Relaxed surfaces of Mn2Fe3Al4 (P-3m1)

Miller indices refer to the conventional cell with roughly a = 4.2 Å, c = 7.7 Å. A slab's termination, or an adsorbate's site, needn't be the most stable one. Unless it was free, the lattice is the bulk crystal's, which may come from another functional.

A (11-24) slab (32 Al, 24 Fe and 16 Mn atoms, net moment 111.6 μB), relaxed in r2SCAN:
72
Lattice="7.2467 0 0 0 11.4143 0 0 0 25.5606" pbc="T T F"
Al 2.49 4.522 7.305
Al 3.497 1.907 7.407
Mn 6.31 8.045 7.55
Fe 4.834 10.821 7.724
Fe 0.124 5.32 7.879
Mn 1.044 2.535 8.063
Al 5.851 3.332 8.073
Al 3.69 8.62 8.224
Al 4.833 5.946 8.267
Fe 2.48 11.215 8.276
Al 0 0.145 8.507
Mn 2.337 6.542 8.864
Fe 1.243 9.161 9.03
Mn 5.027 1.244 9.346
Fe 3.738 3.749 9.323
Fe 6.039 9.602 9.475
Al 7.222 7.02 9.769
Al 1.312 4.4 9.882
Al 2.538 1.649 10.032
Al 3.72 10.34 10.211
Mn 6.047 4.785 10.282
Fe 7.245 2.229 10.53
Fe 4.826 7.719 10.452
Mn 1.262 11.005 10.735
Fe 2.429 8.1 10.92
Al 3.642 5.549 11.063
Al 6.064 0.041 11.312
Al 4.808 2.846 11.355
Al 0.003 8.824 11.589
Mn 2.386 3.374 11.9
Fe 1.224 6.157 11.853
Fe 3.712 0.638 12.145
Fe 6.054 6.555 12.256
Mn 4.813 9.472 12.333
Al 7.195 4.01 12.521
Al 1.26 1.253 12.721
Al 2.363 9.987 12.84
Al 3.675 7.229 13.039
Mn 6.057 1.768 13.228
Fe 4.816 4.684 13.304
Fe 7.158 10.601 13.416
Fe 2.4 5.083 13.708
Mn 1.237 7.865 13.66
Al 3.62 2.415 13.972
Al 6.062 8.393 14.206
Al 4.806 11.199 14.249
Al 7.228 5.691 14.497
Fe 1.194 3.139 14.641
Mn 2.362 0.235 14.825
Fe 3.625 9.011 15.03
Fe 6.044 3.52 15.108
Al 7.15 0.899 15.35
Mn 4.823 6.454 15.279
Al 1.085 9.591 15.529
Al 2.311 6.84 15.678
Al 3.648 4.219 15.792
Fe 4.831 1.638 16.086
Fe 7.132 7.491 16.238
Mn 5.843 9.996 16.215
Fe 2.38 2.079 16.53
Mn 1.286 4.697 16.697
Al 3.624 11.094 17.053
Fe 1.143 0.025 17.284
Al 7.18 2.62 17.336
Al 6.037 5.293 17.294
Al 5.019 7.907 17.488
Mn 2.579 8.705 17.497
Fe 3.499 5.92 17.682
Fe 6.036 0.418 17.836
Mn 4.56 3.194 18.01
Al 0.126 9.333 18.154
Al 1.133 6.718 18.256

A (12-31) slab (32 Al, 24 Fe and 16 Mn atoms, net moment 111.6 μB), relaxed in r2SCAN:
72
Lattice="8.8189 0 0 -3.8567 9.8949 0 0 0 24.9328" pbc="T T F"
Al -3.25 8.477 7.245
Mn 7.393 0.151 7.461
Al 6.171 5.619 7.509
Fe 6.567 2.898 7.692
Mn 4.301 3.871 7.958
Fe 3.909 6.728 7.958
Al 2.626 1.938 8.171
Al 2.021 5.093 8.187
Al 1.744 8.156 8.229
Fe 5.082 1.029 8.322
Mn 0.333 3.134 8.557
Al -0.676 9.094 8.565
Fe -0.24 6.302 8.737
Fe 0.894 0.355 8.972
Mn -2.452 7.386 9.355
Fe -1.681 4.409 9.456
Al 7.482 1.489 9.661
Al 4.098 8.59 9.675
Al 4.793 5.481 9.946
Al 5.306 2.778 10.153
Mn 2.527 6.654 10.24
Fe 1.824 9.702 10.309
Fe 2.945 3.776 10.387
Mn 3.466 1.023 10.5
Al 0.666 4.887 10.703
Fe 0.261 7.803 10.676
Al 1.125 2.024 10.837
Al -2.049 9.078 11.12
Al -1.529 6.083 11.361
Fe -1.158 3.249 11.545
Mn 8.368 0.185 11.709
Fe 4.995 7.231 11.835
Fe 6.152 1.385 12.17
Mn 5.481 4.43 12.156
Al 2.676 8.331 12.296
Al 3.156 5.456 12.396
Al 3.791 2.559 12.537
Al 0.415 9.579 12.637
Mn 1.466 3.584 12.777
Fe 0.795 6.63 12.763
Fe 1.952 0.784 13.097
Mn -1.421 7.829 13.224
Fe -0.714 4.766 13.388
Al -0.343 1.932 13.572
Al 5.139 8.832 13.812
Al 5.822 5.991 14.096
Al 6.281 3.128 14.229
Fe 6.686 0.212 14.257
Mn 3.481 6.992 14.432
Fe 4.002 4.238 14.546
Fe 1.267 8.208 14.623
Mn 4.42 1.361 14.693
Al 1.642 5.237 14.78
Al 2.154 2.534 14.987
Al -0.535 6.526 15.272
Al -1.007 9.32 15.258
Fe -0.191 3.606 15.477
Mn 0.58 0.629 15.578
Fe -2.766 7.66 15.961
Fe 7.187 1.713 16.196
Mn 6.614 4.881 16.375
Al 3.766 8.816 16.367
Fe 1.865 6.986 16.611
Al 4.927 2.922 16.746
Al 1.347 9.754 16.704
Al 4.321 6.077 16.762
Fe 3.038 1.287 16.975
Mn 2.646 4.144 16.975
Fe 0.381 5.117 17.241
Al 0.776 2.396 17.424
Mn -0.446 7.864 17.472
Al -2.478 9.433 17.688

A (01-11) slab (16 Al, 12 Fe and 8 Mn atoms, net moment 55.8 μB), relaxed in r2SCAN:
36
Lattice="4.1839 0 0 -2.0919 8.5672 0 0 0 27.081" pbc="T T F"
Al 0 1.911 7.201
Al 2.092 3.956 7.653
Mn 2.092 7.985 7.987
Fe 0 5.769 8.053
Fe 2.092 1.504 8.476
Mn 0 3.56 9.083
Fe 2.092 5.813 9.355
Al 0 7.784 9.643
Al 0 1.175 9.984
Al 2.092 3.354 10.433
Al 0 5.455 10.822
Fe 2.092 7.39 11.239
Mn 2.092 1.054 11.48
Fe 0 3.046 11.884
Mn 2.092 5.077 12.3
Fe 0 7.342 12.579
Al 0 0.708 12.989
Al 2.092 2.758 13.365
Al 0 4.904 13.716
Al 2.092 6.954 14.092
Fe 2.092 0.32 14.502
Mn 0 2.585 14.781
Fe 2.092 4.616 15.197
Mn 0 6.608 15.601
Fe 0 0.272 15.842
Al 2.092 2.207 16.259
Al 0 4.308 16.648
Al 2.092 6.488 17.097
Al 0 8.445 17.438
Fe 0 1.849 17.726
Mn 2.092 4.102 17.998
Fe 0 6.158 18.605
Fe 2.092 1.893 19.028
Mn 2.092 8.244 19.094
Al 0 3.706 19.428
Al 2.092 5.751 19.879

A (01-12) slab (32 Al, 24 Fe and 16 Mn atoms, net moment 114 μB), relaxed in r2SCAN:
72
Lattice="8.3677 0 0 0 10.6199 0 0 0 24.8748" pbc="T T F"
Mn 1.92 8.385 7.315
Mn 6.448 8.385 7.315
Fe 0 10.318 7.31
Fe 4.184 6.419 7.948
Al 0 2.101 8.035
Fe 0 6.28 7.985
Al 2.129 4.49 8.078
Al 6.239 4.49 8.078
Al 4.184 2.457 8.289
Al 2.131 0.228 8.407
Al 6.236 0.228 8.407
Al 4.184 8.852 8.737
Al 0 8.588 9.067
Fe 2.098 6.733 9.215
Fe 6.27 6.733 9.215
Mn 0 4.224 9.398
Mn 4.184 4.628 9.635
Fe 2.075 2.443 9.725
Fe 6.293 2.443 9.725
Mn 0 0.373 9.958
Mn 4.184 0.524 9.955
Fe 2.138 8.898 10.449
Fe 6.23 8.898 10.449
Al 4.184 7.016 10.636
Al 0 6.608 10.69
Al 2.023 4.703 10.949
Al 6.345 4.703 10.949
Al 0 2.55 11.315
Al 4.184 2.692 11.3
Al 2.105 0.599 11.553
Al 6.262 0.599 11.553
Fe 0 9.134 11.734
Fe 4.184 9.329 11.772
Mn 2.108 6.97 12.12
Mn 6.26 6.97 12.12
Fe 4.184 5.051 12.338
Fe 0 4.838 12.537
Mn 2.076 2.92 12.755
Mn 6.292 2.92 12.755
Fe 0 0.56 13.103
Fe 4.184 0.756 13.141
Al 2.078 9.29 13.322
Al 6.289 9.29 13.322
Al 0 7.197 13.575
Al 4.184 7.34 13.56
Al 2.161 5.187 13.926
Al 6.207 5.187 13.926
Al 0 2.873 14.239
Al 4.184 3.282 14.185
Fe 2.046 0.991 14.426
Fe 6.322 0.991 14.426
Mn 0 9.365 14.92
Mn 4.184 9.517 14.917
Mn 0 5.261 15.239
Fe 2.109 7.446 15.15
Fe 6.259 7.446 15.15
Mn 4.184 5.666 15.477
Fe 2.086 3.157 15.659
Fe 6.282 3.157 15.659
Al 4.184 1.302 15.808
Al 0 1.038 16.138
Al 2.052 9.662 16.468
Al 6.315 9.662 16.468
Al 0 7.432 16.586
Al 2.055 5.399 16.797
Al 6.313 5.399 16.797
Al 4.184 7.789 16.84
Fe 0 3.471 16.927
Fe 4.184 3.61 16.89
Mn 2.264 1.505 17.56
Mn 6.104 1.505 17.56
Fe 4.184 10.192 17.565

A (21-30) slab (32 Al, 24 Fe and 16 Mn atoms, net moment 112.4 μB), relaxed in r2SCAN with the first 30 atoms held:
72
Lattice="7.7633 0 0 0 11.0694 0 0 0 24.7794" pbc="T T F"
Al 0.901 3.163 10.335
Fe 3.583 3.163 10.335
Mn 6.121 3.163 10.335
Fe 0 0.791 10.792
Al 2.597 0.791 10.792
Al 5.166 0.791 10.792
Mn 1.643 9.488 11.248
Fe 4.18 9.488 11.248
Al 6.862 9.488 11.248
Al 0.901 7.116 11.705
Fe 3.583 7.116 11.705
Mn 6.121 7.116 11.705
Fe 0 4.744 12.161
Al 2.597 4.744 12.161
Al 5.166 4.744 12.161
Mn 1.643 2.372 12.618
Fe 4.18 2.372 12.618
Al 6.862 2.372 12.618
Al 0.901 0 13.074
Fe 3.583 0 13.074
Mn 6.121 0 13.074
Fe 0 8.697 13.531
Al 2.597 8.697 13.531
Al 5.166 8.697 13.531
Mn 1.643 6.325 13.987
Fe 4.18 6.325 13.987
Al 6.862 6.325 13.987
Al 0.901 3.953 14.444
Fe 3.583 3.953 14.444
Mn 6.121 3.953 14.444
Mn 1.875 8.665 7.07
Al 6.998 8.603 7.264
Mn 6.047 6.235 7.359
Fe 4.361 8.657 7.38
Al 0.887 6.245 7.464
Fe 3.52 6.338 7.729
Al 2.53 3.898 8.057
Al 5.123 3.976 8.076
Fe 7.714 3.95 8.174
Al 6.798 1.603 8.35
Mn 1.635 1.517 8.433
Fe 4.188 1.585 8.546
Al 0.778 10.218 8.911
Mn 5.93 10.312 8.868
Fe 3.412 10.307 8.969
Al 5.231 7.828 9.473
Al 2.604 7.912 9.478
Fe 0.031 7.841 9.566
Al 6.793 5.563 9.816
Mn 1.618 5.544 9.86
Fe 4.161 5.53 9.93
Al 2.564 1.58 14.917
Al 5.157 1.572 14.924
Fe 7.751 1.578 14.974
Mn 1.515 10.245 15.327
Fe 4.103 10.284 15.277
Al 6.703 10.313 15.311
Fe 3.693 7.878 15.844
Mn 6.299 7.89 15.905
Fe 7.761 5.45 16.129
Al 1.077 7.753 16.142
Al 2.608 5.493 16.293
Al 5.199 5.613 16.262
Fe 4.181 3.186 16.656
Mn 1.583 3.189 16.804
Al 6.749 3.31 16.936
Fe 3.618 0.804 17.076
Mn 6.212 0.833 17.272
Al 1.068 0.785 17.429
Fe 7.695 9.656 17.401
Al 2.575 9.526 17.536
Al 5.142 9.546 17.525

A (10-14) slab (28 Al, 21 Fe and 14 Mn atoms, net moment 96.2 μB), relaxed in r2SCAN with the first 24 atoms held:
63
Lattice="4.1839 0 0 0 16.4415 0 0 0 25.9848" pbc="T T F"
Fe 0 13.719 10.869
Al 2.092 15.209 11.093
Mn 0 0.183 11.177
Al 2.092 1.698 11.448
Fe 0 3.228 11.747
Fe 2.092 4.575 11.702
Al 0 6.105 12.001
Mn 2.092 7.62 12.273
Al 0 9.035 12.356
Fe 2.092 10.525 12.58
Al 0 12.015 12.804
Mn 2.092 13.43 12.887
Al 0 14.945 13.158
Fe 0 1.381 13.413
Fe 2.092 0.034 13.457
Al 2.092 2.911 13.712
Mn 0 4.426 13.983
Al 2.092 5.841 14.067
Fe 0 7.331 14.291
Al 2.092 8.821 14.515
Mn 0 10.236 14.598
Al 2.092 11.751 14.869
Fe 2.092 14.628 15.124
Fe 0 13.282 15.168
Al 2.092 2.445 7.016
Mn 0 0.986 7.19
Al 2.092 5.14 7.403
Fe 0 3.732 7.636
Mn 0 6.571 7.746
Al 2.092 8.134 7.962
Fe 0 9.555 8.437
Fe 2.092 10.911 8.467
Al 0 12.345 8.483
Mn 2.092 13.981 8.726
Al 0 15.443 8.868
Fe 2.092 0.476 9.003
Mn 2.092 3.45 9.426
Al 0 2.016 9.471
Al 0 4.928 9.767
Fe 2.092 6.413 10.038
Fe 0 7.723 10.016
Al 2.092 9.235 10.316
Mn 0 10.81 10.574
Al 2.092 12.261 10.634
Al 0 16.122 15.42
Mn 2.092 1.182 15.735
Al 0 2.626 15.752
Fe 2.092 4.078 16.04
Al 0 5.56 16.263
Mn 2.092 7.04 16.289
Al 0 8.598 16.501
Fe 0 11.477 16.781
Fe 2.092 10.169 16.94
Al 2.092 12.893 17.216
Mn 0 14.456 17.434
Fe 0 0.925 17.574
Al 2.092 15.911 17.722
Mn 0 3.734 18.098
Al 2.092 2.232 18.156
Al 2.092 5.451 18.357
Fe 0 6.935 18.376
Fe 2.092 8.249 18.434
Al 0 9.777 18.729

A (01-13) slab (20 Al, 15 Fe and 10 Mn atoms, net moment 68.3 μB), relaxed in r2SCAN:
45
Lattice="4.1839 0 0 -2.0919 13.3576 0 0 0 24.0447" pbc="T T F"
Mn 0 7.396 6.524
Al 2.092 5.002 7.219
Fe 0 0.41 7.377
Al 0 3.01 7.818
Al 0 12.074 7.775
Fe 2.092 7.28 7.964
Al 2.092 9.703 8.029
Fe 2.092 1.155 8.451
Mn 0 5.517 8.519
Al 0 7.982 9.11
Mn 2.092 12.068 9.181
Fe 2.092 3.466 9.315
Fe 0 10.408 9.835
Al 0 1.37 9.877
Al 2.092 5.967 10.025
Mn 2.092 8.571 10.424
Al 0 12.834 10.539
Fe 0 4.003 10.556
Mn 2.092 1.895 11.302
Al 2.092 10.914 11.396
Fe 0 6.318 11.487
Fe 0 0 12.022
Al 0 8.924 11.965
Al 2.092 4.433 12.08
Al 0 2.444 12.649
Fe 2.092 7.039 12.557
Mn 0 11.463 12.743
Al 2.092 0.524 13.505
Fe 2.092 9.355 13.489
Mn 0 4.787 13.62
Al 0 7.39 14.019
Fe 2.092 2.95 14.21
Al 2.092 11.988 14.168
Fe 0 9.891 14.729
Mn 0 1.29 14.863
Al 2.092 5.375 14.934
Mn 2.092 7.84 15.526
Fe 0 12.202 15.594
Al 0 3.655 16.016
Fe 0 6.078 16.081
Al 2.092 10.348 16.227
Al 2.092 1.284 16.269
Fe 2.092 12.947 16.668
Al 0 8.356 16.826
Mn 2.092 5.961 17.521

A (11-21) slab (24 Al, 18 Fe and 12 Mn atoms, net moment 84 μB), relaxed in r2SCAN with the first 20 atoms held:
54
Lattice="7.2467 0 0 3.6233 8.0402 0 0 0 26.1427" pbc="T T F"
Al 3.623 0.875 10.923
Fe 1.208 1.827 11.18
Fe 6.039 2.403 11.335
Al 3.623 3.355 11.592
Mn 8.454 4.277 11.84
Al 6.039 4.993 12.033
Fe 3.623 5.863 12.267
Al 8.454 6.733 12.502
Mn 6.039 7.449 12.695
Al 7.247 0.33 12.943
Fe 4.831 1.283 13.2
Fe 2.416 1.859 13.355
Al 7.247 2.811 13.611
Mn 4.831 3.733 13.86
Al 2.416 4.449 14.053
Fe 7.247 5.319 14.287
Al 4.831 6.189 14.522
Mn 9.662 6.905 14.715
Al 7.247 7.826 14.963
Fe 1.208 0.738 15.22
Fe 8.507 2.988 7.397
Fe 6.121 3.753 7.562
Al 3.566 4.325 7.655
Mn 8.438 5.45 7.765
Al 5.963 6.27 7.851
Fe 3.552 6.912 8.345
Al 8.458 7.967 8.293
Mn 2.373 0.72 8.475
Al 7.125 1.412 8.807
Fe 4.754 2.38 9.158
Fe 2.403 2.996 9.45
Al 7.311 3.885 9.658
Mn 4.91 4.859 9.799
Al 9.675 5.49 10.028
Fe 7.27 6.414 10.225
Al 4.881 7.354 10.424
Mn 9.65 7.966 10.63
Fe 6.042 1.313 15.334
Al 3.635 2.276 15.681
Mn 8.469 3.233 15.91
Al 5.974 3.784 16.139
Fe 3.596 4.767 16.334
Al 8.457 5.676 16.501
Mn 6.016 6.272 16.639
Al 3.701 7.248 17.037
Fe 4.947 0.125 17.155
Fe 2.513 0.684 17.401
Al 7.223 1.733 17.614
Mn 4.763 2.422 18.134
Al 2.312 3.154 18.285
Fe 7.281 4.26 18.258
Al 4.898 4.97 18.559
Mn 9.578 5.689 18.757
Al 7.233 6.771 18.774

A (21-30) slab (32 Al, 24 Fe and 16 Mn atoms, net moment 113.3 μB), relaxed in r2SCAN with the first 30 atoms held:
72
Lattice="7.7633 0 0 0 11.0694 0 0 0 24.7794" pbc="T T F"
Fe 0 4.744 10.335
Al 2.597 4.744 10.335
Al 5.166 4.744 10.335
Mn 1.643 2.372 10.792
Fe 4.18 2.372 10.792
Al 6.862 2.372 10.792
Al 0.901 0 11.248
Fe 3.583 0 11.248
Mn 6.121 0 11.248
Fe 0 8.697 11.705
Al 2.597 8.697 11.705
Al 5.166 8.697 11.705
Mn 1.643 6.325 12.161
Fe 4.18 6.325 12.161
Al 6.862 6.325 12.161
Al 0.901 3.953 12.618
Fe 3.583 3.953 12.618
Mn 6.121 3.953 12.618
Fe 0 1.581 13.074
Al 2.597 1.581 13.074
Al 5.166 1.581 13.074
Mn 1.643 10.279 13.531
Fe 4.18 10.279 13.531
Al 6.862 10.279 13.531
Al 0.901 7.907 13.987
Fe 3.583 7.907 13.987
Mn 6.121 7.907 13.987
Fe 0 5.535 14.444
Al 2.597 5.535 14.444
Al 5.166 5.535 14.444
Mn 6.155 10.416 7.087
Al 0.942 10.401 7.156
Fe 3.482 10.121 7.463
Al 2.633 7.743 7.581
Fe 0.069 8.019 7.622
Al 5.234 8.026 7.611
Mn 1.741 5.388 7.925
Al 6.919 5.626 7.876
Fe 4.286 5.588 8.136
Al 0.951 3.028 8.304
Mn 6.133 3.177 8.41
Fe 3.563 3.253 8.585
Al 5.084 0.82 8.932
Fe 7.66 0.866 8.922
Al 2.507 0.822 8.971
Mn 1.718 9.43 9.399
Al 6.891 9.533 9.413
Fe 4.262 9.476 9.537
Al 0.955 7.041 9.808
Fe 3.61 7.111 9.929
Mn 6.162 7.112 9.879
Mn 1.602 3.166 14.9
Fe 4.154 3.168 14.85
Al 6.808 3.238 14.972
Fe 3.501 0.803 15.242
Al 0.872 0.746 15.367
Mn 6.045 0.848 15.38
Al 2.679 9.459 15.847
Al 5.256 9.457 15.809
Fe 0.104 9.412 15.858
Fe 4.201 7.026 16.195
Mn 1.631 7.102 16.369
Al 6.812 7.251 16.475
Fe 3.477 4.691 16.643
Al 0.844 4.652 16.903
Mn 6.023 4.891 16.854
Al 2.53 2.253 17.169
Fe 7.695 2.26 17.158
Al 5.13 2.536 17.198
Fe 4.281 0.158 17.317
Al 6.822 10.947 17.624
Mn 1.608 10.932 17.692
